Relaxed surfaces of Se21Ba19 (P-1)

Miller indices refer to the conventional cell with roughly a = 16.2 Å, b = 16.2 Å, c = 13.2 Å, alpha = 65.9°, beta = 65.9°, gamma = 80.4°. A slab's termination, or an adsorbate's site, needn't be the most stable one. Unless it was free, the lattice is the bulk crystal's, which may come from another functional.

A (112) slab (76 Ba and 84 Se atoms), relaxed in RPBE with the first 80 atoms held:
160
Lattice="21.3179 0 0 -0.1573 21.4432 0 0 0 26.0922" pbc="T T F"
Se 3.139 1.62 10.377
Se 18.402 19.037 11.134
Ba 6.634 5.086 11.245
Ba 11.016 7.192 11.203
Se 7.769 8.379 11.207
Ba 8.984 0.751 11.323
Ba 19.517 0.808 11.333
Se 5.634 1.824 11.323
Ba 13.137 2.922 11.35
Se 9.888 4 11.334
Se 14.162 6.133 11.343
Se 18.456 8.308 11.344
Ba 15.253 9.328 11.31
Ba 19.477 11.508 11.348
Se 16.278 12.552 11.331
Se 20.505 14.738 11.339
Se 3.451 16.868 11.316
Ba 4.543 19.982 11.283
Ba 15.262 20.045 11.342
Se 1.321 21.2 11.322
Se 16.332 1.848 11.414
Se 20.403 4.03 11.419
Ba 17.371 5.092 11.387
Se 3.635 6.418 11.366
Ba 0.39 7.126 11.365
Ba 4.521 9.511 11.439
Se 12.004 10.422 11.354
Se 1.341 10.468 11.36
Ba 8.807 11.637 11.431
Se 5.6 12.699 11.432
Ba 13.09 13.646 11.357
Ba 2.378 13.687 11.387
Se 9.897 14.742 11.438
Ba 6.692 15.83 11.383
Ba 17.319 15.857 11.422
Se 14.133 16.866 11.429
Ba 0.175 17.89 11.39
Ba 10.967 17.92 11.396
Se 7.737 19.03 11.351
Se 11.978 21.144 11.397
Se 8.854 0.841 14.695
Se 13.096 2.954 14.741
Ba 9.866 4.065 14.696
Ba 20.658 4.095 14.702
Se 6.699 5.118 14.664
Ba 3.514 6.128 14.67
Ba 14.141 6.155 14.71
Se 10.935 7.242 14.654
Ba 7.743 8.338 14.735
Ba 18.454 8.297 14.705
Se 15.232 9.285 14.661
Ba 12.025 10.347 14.661
Ba 1.355 10.477 14.745
Se 19.491 11.516 14.732
Se 8.829 11.562 14.738
Ba 16.312 12.474 14.653
Se 2.377 13.677 14.748
Ba 20.442 14.859 14.727
Se 17.198 15.566 14.727
Se 6.671 15.851 14.749
Ba 3.461 16.892 14.705
Se 0.43 17.954 14.673
Ba 7.695 19.062 14.742
Se 4.501 20.137 14.679
Se 19.511 0.784 14.771
Ba 5.57 1.939 14.75
Ba 16.29 2.002 14.809
Se 17.382 5.116 14.776
Se 0.328 7.246 14.753
Se 4.554 9.432 14.761
Ba 5.58 12.656 14.782
Ba 14.198 16.898 14.847
Se 10.944 17.984 14.758
Se 15.199 20.16 14.769
Ba 1.316 21.176 14.759
Ba 11.849 21.233 14.769
Se 13.064 13.606 14.885
Ba 9.817 14.792 14.89
Se 2.431 2.948 14.958
Se 17.693 20.364 15.715
Se 4.545 19.893 7.925
Se 8.976 0.683 8.019
Se 19.64 0.771 8.009
Ba 5.823 1.626 7.996
Se 13.196 2.852 8.041
Ba 9.885 4.106 8.03
Se 6.624 4.681 8.036
Se 17.482 5.029 8.035
Ba 14.273 6.055 8.037
Se 11.282 7.086 8.005
Se 0.442 7.18 8.033
Se 15.294 9.339 7.999
Se 4.664 9.41 7.982
Se 8.784 11.468 8.009
Se 19.503 11.477 8.016
Se 2.401 13.601 8.04
Se 17.305 15.74 8.023
Se 6.72 15.755 8.045
Se 0.28 17.862 7.987
Ba 18.375 18.987 7.993
Se 15.168 20.048 8.023
Ba 1.319 20.955 8.031
Ba 16.378 1.83 8.11
Se 2.568 2.736 8.145
Ba 18.478 8.245 8.083
Ba 12.055 10.23 8.051
Ba 1.291 10.446 8.115
Ba 16.267 12.55 8.074
Se 13.035 13.593 8.081
Ba 20.491 14.711 8.072
Ba 9.92 14.787 8.142
Ba 3.459 16.794 8.053
Ba 14.16 16.841 8.117
Se 10.953 17.878 8.057
Ba 7.766 18.951 8.062
Ba 12.003 21.152 8.092
Ba 20.59 3.984 8.25
Ba 3.717 6.128 8.192
Ba 5.58 12.671 8.179
Se 7.129 9.629 8.921
Se 13.703 12.355 17.171
Ba 0.243 18.001 17.843
Ba 10.913 7.197 17.95
Ba 15.253 9.313 17.913
Ba 17.116 15.856 17.9
Se 18.265 19.249 17.947
Ba 8.829 0.832 18
Ba 13.067 3.033 18.03
Se 9.88 4.107 18.035
Ba 6.673 5.143 17.975
Ba 17.373 5.19 18.04
Se 14.113 6.23 18.047
Ba 0.342 7.274 18.02
Se 7.797 8.391 18.011
Ba 4.565 9.434 18.018
Ba 19.542 11.538 17.977
Ba 8.777 11.754 18.041
Ba 2.355 13.74 18.009
Ba 4.454 20.154 17.982
Ba 19.514 1.029 18.061
Se 5.664 1.936 18.069
Ba 2.458 2.997 18.099
Se 20.553 4.122 18.105
Se 3.527 6.245 18.069
Se 18.432 8.384 18.053
Se 1.33 10.508 18.076
Se 12.048 10.517 18.083
Se 5.539 12.645 18.093
Se 16.169 12.575 18.11
Se 20.39 14.804 18.059
Se 9.55 14.898 18.087
Ba 6.56 15.929 18.055
Se 3.351 16.956 18.057
Se 14.209 17.304 18.057
Ba 10.948 17.879 18.063
Se 7.637 19.132 18.051
Ba 15.01 20.358 18.096
Se 1.193 21.213 18.083
Se 11.857 21.302 18.074
Se 16.288 2.091 18.167

A (112) slab with H added as an adsorbate (76 Ba, 1 H and 84 Se atoms, net moment 1 μB), relaxed in RPBE with the first 80 atoms held:
161
Lattice="21.3179 0 0 -0.1573 21.4432 0 0 0 26.0922" pbc="T T F"
Ba 5.823 1.626 6.746
Se 15.294 9.339 6.749
Se 4.664 9.41 6.732
Se 0.28 17.862 6.737
Ba 18.375 18.987 6.743
Se 4.545 19.893 6.675
Se 8.976 0.683 6.769
Se 19.64 0.771 6.759
Se 13.196 2.852 6.791
Ba 9.885 4.106 6.78
Se 6.624 4.681 6.786
Se 17.482 5.029 6.785
Ba 14.273 6.055 6.787
Se 11.282 7.086 6.755
Se 0.442 7.18 6.783
Ba 18.478 8.245 6.833
Ba 12.055 10.23 6.801
Se 8.784 11.468 6.759
Se 19.503 11.477 6.766
Ba 16.267 12.55 6.824
Se 2.401 13.601 6.79
Se 13.035 13.593 6.831
Ba 20.491 14.711 6.822
Se 17.305 15.74 6.773
Se 6.72 15.755 6.795
Ba 3.459 16.794 6.803
Se 10.953 17.878 6.807
Ba 7.766 18.951 6.812
Se 15.168 20.048 6.773
Ba 1.319 20.955 6.781
Ba 12.003 21.152 6.842
Ba 16.378 1.83 6.86
Se 2.568 2.736 6.895
Ba 3.717 6.128 6.942
Ba 1.291 10.446 6.865
Ba 5.58 12.671 6.929
Ba 9.92 14.787 6.892
Ba 14.16 16.841 6.867
Ba 20.59 3.984 7
Se 7.129 9.629 7.671
Se 3.139 1.62 9.127
Se 18.402 19.037 9.884
Ba 6.634 5.086 9.995
Ba 11.016 7.192 9.953
Se 7.769 8.379 9.957
Ba 4.543 19.982 10.033
Ba 8.984 0.751 10.073
Ba 19.517 0.808 10.083
Se 5.634 1.824 10.073
Ba 13.137 2.922 10.1
Se 9.888 4 10.084
Ba 17.371 5.092 10.137
Se 14.162 6.133 10.093
Se 3.635 6.418 10.116
Ba 0.39 7.126 10.115
Se 18.456 8.308 10.094
Ba 15.253 9.328 10.06
Se 12.004 10.422 10.104
Se 1.341 10.468 10.11
Ba 19.477 11.508 10.098
Se 16.278 12.552 10.081
Ba 13.09 13.646 10.107
Ba 2.378 13.687 10.137
Se 20.505 14.738 10.089
Ba 6.692 15.83 10.133
Se 3.451 16.868 10.066
Ba 0.175 17.89 10.14
Ba 10.967 17.92 10.146
Se 7.737 19.03 10.101
Ba 15.262 20.045 10.092
Se 11.978 21.144 10.147
Se 1.321 21.2 10.072
Se 16.332 1.848 10.164
Se 20.403 4.03 10.169
Ba 4.521 9.511 10.189
Ba 8.807 11.637 10.181
Se 5.6 12.699 10.182
Se 9.897 14.742 10.188
Ba 17.319 15.857 10.172
Se 14.133 16.866 10.179
Ba 9.87 4.02 13.44
Ba 3.5 6.101 13.447
Ba 12.04 10.43 13.411
Ba 16.296 12.49 13.393
Se 13.052 13.575 13.422
Se 0.423 17.939 13.432
Se 8.852 0.819 13.466
Se 19.565 0.843 13.539
Ba 5.556 1.912 13.52
Se 13.105 2.943 13.514
Ba 20.666 4.066 13.47
Se 6.711 5.117 13.453
Se 17.369 5.118 13.542
Ba 14.149 6.147 13.472
Se 0.319 7.252 13.51
Se 10.936 7.27 13.46
Ba 7.736 8.348 13.541
Ba 18.442 8.295 13.485
Se 15.193 9.308 13.475
Se 4.57 9.422 13.525
Ba 1.368 10.47 13.497
Se 19.493 11.509 13.497
Se 2.381 13.671 13.52
Ba 20.445 14.848 13.511
Se 17.206 15.567 13.515
Se 6.667 15.834 13.499
Ba 3.469 16.893 13.477
Se 10.939 17.966 13.55
Ba 7.697 19.036 13.535
Se 4.497 20.126 13.468
Ba 1.295 21.197 13.541
Ba 16.323 1.965 13.591
Se 8.861 11.528 13.576
Ba 5.593 12.653 13.569
Ba 14.147 16.813 13.645
Se 15.182 20.11 13.579
Ba 11.85 21.201 13.555
Se 2.445 2.945 13.746
Ba 9.862 14.77 13.662
Se 17.67 20.308 14.501
Se 14.164 12.811 15.965
Ba 0.256 17.985 16.6
Ba 6.651 5.109 16.743
Ba 10.861 7.1 16.709
Ba 15.199 9.384 16.743
Ba 19.602 11.514 16.733
Ba 17.122 15.86 16.67
Se 18.229 19.229 16.706
Ba 8.818 0.81 16.774
Ba 19.508 1.029 16.815
Se 5.646 1.904 16.844
Ba 13.066 3.022 16.79
Se 9.854 4.027 16.796
Ba 17.348 5.2 16.802
Se 3.498 6.218 16.84
Se 14.104 6.238 16.8
Ba 0.323 7.256 16.778
Se 7.737 8.338 16.801
Se 18.393 8.396 16.826
Ba 4.548 9.398 16.787
Se 1.348 10.484 16.835
Ba 2.359 13.733 16.778
Se 20.411 14.803 16.837
Ba 6.569 15.907 16.814
Se 3.36 16.938 16.825
Se 7.636 19.096 16.834
Ba 4.448 20.138 16.763
Se 16.282 2.079 16.937
Ba 2.447 2.983 16.889
Se 20.539 4.118 16.874
Ba 8.713 11.707 16.883
Se 5.527 12.627 16.88
Se 9.563 14.848 16.854
Se 14.199 17.298 16.854
Ba 10.942 17.859 16.857
Ba 14.985 20.349 16.894
Se 1.18 21.196 16.865
Se 11.846 21.282 16.851
Se 16.363 12.542 17.016
Se 11.878 10.292 17.523
H 11.344 9.412 18.603

A (112) slab with H added as an adsorbate (76 Ba, 1 H and 84 Se atoms, net moment 0.9 μB), relaxed in RPBE with the first 80 atoms held:
161
Lattice="21.3179 0 0 -0.1573 21.4432 0 0 0 26.0922" pbc="T T F"
Ba 5.823 1.626 6.746
Se 15.294 9.339 6.749
Se 4.664 9.41 6.732
Se 0.28 17.862 6.737
Ba 18.375 18.987 6.743
Se 4.545 19.893 6.675
Se 8.976 0.683 6.769
Se 19.64 0.771 6.759
Se 13.196 2.852 6.791
Ba 9.885 4.106 6.78
Se 6.624 4.681 6.786
Se 17.482 5.029 6.785
Ba 14.273 6.055 6.787
Se 11.282 7.086 6.755
Se 0.442 7.18 6.783
Ba 18.478 8.245 6.833
Ba 12.055 10.23 6.801
Se 8.784 11.468 6.759
Se 19.503 11.477 6.766
Ba 16.267 12.55 6.824
Se 2.401 13.601 6.79
Se 13.035 13.593 6.831
Ba 20.491 14.711 6.822
Se 17.305 15.74 6.773
Se 6.72 15.755 6.795
Ba 3.459 16.794 6.803
Se 10.953 17.878 6.807
Ba 7.766 18.951 6.812
Se 15.168 20.048 6.773
Ba 1.319 20.955 6.781
Ba 12.003 21.152 6.842
Ba 16.378 1.83 6.86
Se 2.568 2.736 6.895
Ba 3.717 6.128 6.942
Ba 1.291 10.446 6.865
Ba 5.58 12.671 6.929
Ba 9.92 14.787 6.892
Ba 14.16 16.841 6.867
Ba 20.59 3.984 7
Se 7.129 9.629 7.671
Se 3.139 1.62 9.127
Se 18.402 19.037 9.884
Ba 6.634 5.086 9.995
Ba 11.016 7.192 9.953
Se 7.769 8.379 9.957
Ba 4.543 19.982 10.033
Ba 8.984 0.751 10.073
Ba 19.517 0.808 10.083
Se 5.634 1.824 10.073
Ba 13.137 2.922 10.1
Se 9.888 4 10.084
Ba 17.371 5.092 10.137
Se 14.162 6.133 10.093
Se 3.635 6.418 10.116
Ba 0.39 7.126 10.115
Se 18.456 8.308 10.094
Ba 15.253 9.328 10.06
Se 12.004 10.422 10.104
Se 1.341 10.468 10.11
Ba 19.477 11.508 10.098
Se 16.278 12.552 10.081
Ba 13.09 13.646 10.107
Ba 2.378 13.687 10.137
Se 20.505 14.738 10.089
Ba 6.692 15.83 10.133
Se 3.451 16.868 10.066
Ba 0.175 17.89 10.14
Ba 10.967 17.92 10.146
Se 7.737 19.03 10.101
Ba 15.262 20.045 10.092
Se 11.978 21.144 10.147
Se 1.321 21.2 10.072
Se 16.332 1.848 10.164
Se 20.403 4.03 10.169
Ba 4.521 9.511 10.189
Ba 8.807 11.637 10.181
Se 5.6 12.699 10.182
Se 9.897 14.742 10.188
Ba 17.319 15.857 10.172
Se 14.133 16.866 10.179
Ba 9.887 4.027 13.444
Ba 3.517 6.103 13.446
Ba 12.014 10.482 13.443
Ba 16.205 12.544 13.438
Se 13.069 13.57 13.388
Se 0.433 17.933 13.434
Se 8.866 0.817 13.469
Se 19.58 0.845 13.529
Ba 5.574 1.908 13.52
Se 13.122 2.934 13.515
Ba 20.685 4.056 13.46
Se 6.724 5.115 13.458
Se 17.376 5.111 13.542
Ba 14.146 6.146 13.466
Se 0.334 7.246 13.509
Se 10.942 7.241 13.475
Ba 7.759 8.349 13.542
Ba 18.46 8.302 13.472
Se 15.209 9.322 13.528
Se 4.575 9.414 13.53
Ba 1.362 10.472 13.501
Se 8.808 11.536 13.546
Se 19.478 11.508 13.515
Se 2.379 13.668 13.52
Ba 20.44 14.831 13.507
Se 17.223 15.585 13.518
Se 6.68 15.833 13.499
Ba 3.479 16.885 13.472
Se 10.943 17.973 13.549
Ba 7.709 19.023 13.528
Se 4.507 20.124 13.469
Ba 1.306 21.191 13.536
Ba 11.858 21.192 13.547
Ba 16.338 1.95 13.585
Ba 5.597 12.658 13.556
Ba 9.95 14.735 13.633
Ba 14.121 16.726 13.616
Se 15.208 20.08 13.586
Se 2.464 2.941 13.748
Se 17.673 20.289 14.487
Ba 0.273 17.976 16.596
Ba 6.683 5.108 16.743
Ba 10.911 7.116 16.738
Ba 15.323 9.182 16.743
Ba 17.154 15.886 16.665
Se 18.238 19.212 16.702
Ba 8.835 0.804 16.77
Ba 19.535 0.998 16.801
Se 5.674 1.905 16.847
Ba 13.086 2.986 16.789
Se 9.89 4.043 16.808
Ba 17.402 5.127 16.792
Se 3.538 6.216 16.845
Se 14.14 6.174 16.83
Ba 0.362 7.24 16.774
Se 18.458 8.335 16.833
Se 7.803 8.363 16.819
Ba 4.567 9.405 16.783
Se 1.358 10.477 16.846
Ba 19.591 11.501 16.755
Ba 8.729 11.727 16.832
Ba 2.369 13.721 16.775
Se 20.413 14.79 16.843
Ba 6.58 15.901 16.796
Se 3.374 16.928 16.827
Ba 10.946 17.864 16.845
Se 7.651 19.095 16.835
Ba 4.464 20.131 16.758
Se 16.303 2.034 16.936
Ba 2.474 2.973 16.888
Se 20.573 4.091 16.874
Se 5.538 12.629 16.872
Se 9.581 14.854 16.87
Se 14.203 17.239 16.857
Ba 14.997 20.305 16.888
Se 1.201 21.183 16.864
Se 11.862 21.259 16.851
Se 11.906 10.36 16.961
Se 16.366 12.576 16.982
Se 13.75 12.21 17.193
H 13.919 11.878 18.633

A (112) slab (76 Ba and 84 Se atoms), relaxed in RPBE with the first 80 atoms held:
160
Lattice="21.3179 0 0 -0.1573 21.4432 0 0 0 26.0922" pbc="T T F"
Ba 5.823 1.626 6.746
Se 15.294 9.339 6.749
Se 4.664 9.41 6.732
Se 0.28 17.862 6.737
Ba 18.375 18.987 6.743
Se 4.545 19.893 6.675
Se 8.976 0.683 6.769
Se 19.64 0.771 6.759
Se 13.196 2.852 6.791
Ba 9.885 4.106 6.78
Se 6.624 4.681 6.786
Se 17.482 5.029 6.785
Ba 14.273 6.055 6.787
Se 11.282 7.086 6.755
Se 0.442 7.18 6.783
Ba 18.478 8.245 6.833
Ba 12.055 10.23 6.801
Se 8.784 11.468 6.759
Se 19.503 11.477 6.766
Ba 16.267 12.55 6.824
Se 2.401 13.601 6.79
Se 13.035 13.593 6.831
Ba 20.491 14.711 6.822
Se 17.305 15.74 6.773
Se 6.72 15.755 6.795
Ba 3.459 16.794 6.803
Se 10.953 17.878 6.807
Ba 7.766 18.951 6.812
Se 15.168 20.048 6.773
Ba 1.319 20.955 6.781
Ba 12.003 21.152 6.842
Ba 16.378 1.83 6.86
Se 2.568 2.736 6.895
Ba 3.717 6.128 6.942
Ba 1.291 10.446 6.865
Ba 5.58 12.671 6.929
Ba 9.92 14.787 6.892
Ba 14.16 16.841 6.867
Ba 20.59 3.984 7
Se 7.129 9.629 7.671
Se 3.139 1.62 9.127
Se 18.402 19.037 9.884
Ba 6.634 5.086 9.995
Ba 11.016 7.192 9.953
Se 7.769 8.379 9.957
Ba 4.543 19.982 10.033
Ba 8.984 0.751 10.073
Ba 19.517 0.808 10.083
Se 5.634 1.824 10.073
Ba 13.137 2.922 10.1
Se 9.888 4 10.084
Ba 17.371 5.092 10.137
Se 14.162 6.133 10.093
Se 3.635 6.418 10.116
Ba 0.39 7.126 10.115
Se 18.456 8.308 10.094
Ba 15.253 9.328 10.06
Se 12.004 10.422 10.104
Se 1.341 10.468 10.11
Ba 19.477 11.508 10.098
Se 16.278 12.552 10.081
Ba 13.09 13.646 10.107
Ba 2.378 13.687 10.137
Se 20.505 14.738 10.089
Ba 6.692 15.83 10.133
Se 3.451 16.868 10.066
Ba 0.175 17.89 10.14
Ba 10.967 17.92 10.146
Se 7.737 19.03 10.101
Ba 15.262 20.045 10.092
Se 11.978 21.144 10.147
Se 1.321 21.2 10.072
Se 16.332 1.848 10.164
Se 20.403 4.03 10.169
Ba 4.521 9.511 10.189
Ba 8.807 11.637 10.181
Se 5.6 12.699 10.182
Se 9.897 14.742 10.188
Ba 17.319 15.857 10.172
Se 14.133 16.866 10.179
Ba 9.882 4.037 13.445
Ba 3.516 6.112 13.45
Se 15.242 9.265 13.428
Ba 12.051 10.407 13.438
Ba 16.252 12.475 13.431
Se 0.416 17.94 13.435
Se 8.855 0.832 13.47
Se 19.57 0.83 13.547
Ba 5.568 1.923 13.522
Se 13.114 2.94 13.514
Ba 20.68 4.066 13.469
Se 6.723 5.132 13.461
Se 17.383 5.106 13.544
Ba 14.157 6.131 13.457
Se 0.339 7.249 13.508
Se 10.941 7.25 13.468
Ba 18.466 8.286 13.465
Ba 7.756 8.368 13.544
Se 4.576 9.428 13.534
Ba 1.364 10.478 13.503
Se 19.479 11.512 13.507
Se 8.839 11.55 13.548
Se 13.051 13.614 13.484
Se 2.372 13.676 13.522
Ba 20.427 14.844 13.514
Se 17.188 15.55 13.524
Se 6.66 15.85 13.499
Ba 3.463 16.896 13.477
Se 10.935 17.98 13.545
Ba 7.697 19.047 13.535
Se 4.498 20.134 13.471
Ba 1.305 21.197 13.542
Ba 16.327 1.961 13.589
Ba 5.595 12.663 13.564
Ba 14.149 16.846 13.634
Se 15.173 20.12 13.572
Ba 11.853 21.207 13.551
Se 2.455 2.949 13.75
Ba 9.86 14.786 13.655
Se 17.681 20.312 14.5
Se 13.702 12.339 15.982
Ba 0.248 17.981 16.6
Ba 6.686 5.138 16.747
Ba 10.926 7.166 16.721
Ba 15.272 9.269 16.671
Ba 19.559 11.511 16.739
Ba 17.096 15.842 16.679
Se 18.234 19.225 16.698
Ba 8.828 0.831 16.773
Ba 19.523 1.024 16.823
Se 5.665 1.929 16.848
Ba 13.077 3.021 16.793
Se 9.89 4.091 16.802
Ba 17.382 5.17 16.801
Se 3.534 6.239 16.846
Se 14.122 6.208 16.814
Ba 0.349 7.262 16.777
Se 7.819 8.4 16.821
Se 18.443 8.368 16.818
Ba 4.57 9.429 16.789
Se 1.335 10.5 16.839
Ba 8.769 11.766 16.834
Ba 2.354 13.732 16.777
Se 20.368 14.787 16.845
Ba 6.558 15.925 16.814
Se 3.347 16.946 16.828
Se 7.634 19.124 16.836
Ba 4.451 20.149 16.764
Se 16.298 2.065 16.939
Ba 2.468 2.994 16.891
Se 20.564 4.112 16.876
Se 12.11 10.555 16.912
Se 16.094 12.535 16.936
Se 5.541 12.645 16.872
Se 9.552 14.897 16.857
Se 14.197 17.285 16.85
Ba 10.933 17.879 16.855
Ba 14.989 20.344 16.888
Se 1.188 21.198 16.867
Se 11.851 21.29 16.854
